Relaxed structures from a DFT study of the gas-phase protolysis NiCl2 + N2H4 → Ni(NH2NH)Cl + HCl

They can include metastable forms and fragments. Learned potentials proposed many of the starting structures.

A free molecule (1 Cl, 3 H, 2 N and 1 Ni atoms, triplet), relaxed in ωB97X-D3(BJ):
7
pbc="F F F"
Ni -1.07 0.693 0.145
Cl -2.171 2.474 -0.112
N -0.157 -0.782 0.556
H 0.307 -1.345 1.255
N 0.699 -0.252 -0.45
H 0.783 -0.848 -1.267
H 1.609 0.059 -0.128

A free molecule (1 Cl, 3 H, 2 N and 1 Ni atoms, singlet), relaxed in ωB97X-D3(BJ):
7
pbc="F F F"
Ni 0.093 0.819 -0.727
Cl 0.523 2.592 -1.756
N 0.824 -0.532 0.251
H 1.093 -0.196 1.177
N -0.572 -0.662 0.23
H -0.88 -1.487 -0.274
H -1.082 -0.534 1.099

The reactants' complex (2 Cl, 4 H, 2 N and 1 Ni atoms, triplet), relaxed in ωB97X-D3(BJ):
9
pbc="F F F"
Ni -1.199 0.887 -0.616
Cl -2.194 -0.947 -1.104
Cl -0.716 2.962 -0.745
N 0.425 -0.993 0.918
H -0.31 -1.551 0.493
H 1.289 -1.525 0.915
N 0.566 0.184 0.122
H 1.184 0.055 -0.678
H 0.955 0.927 0.696
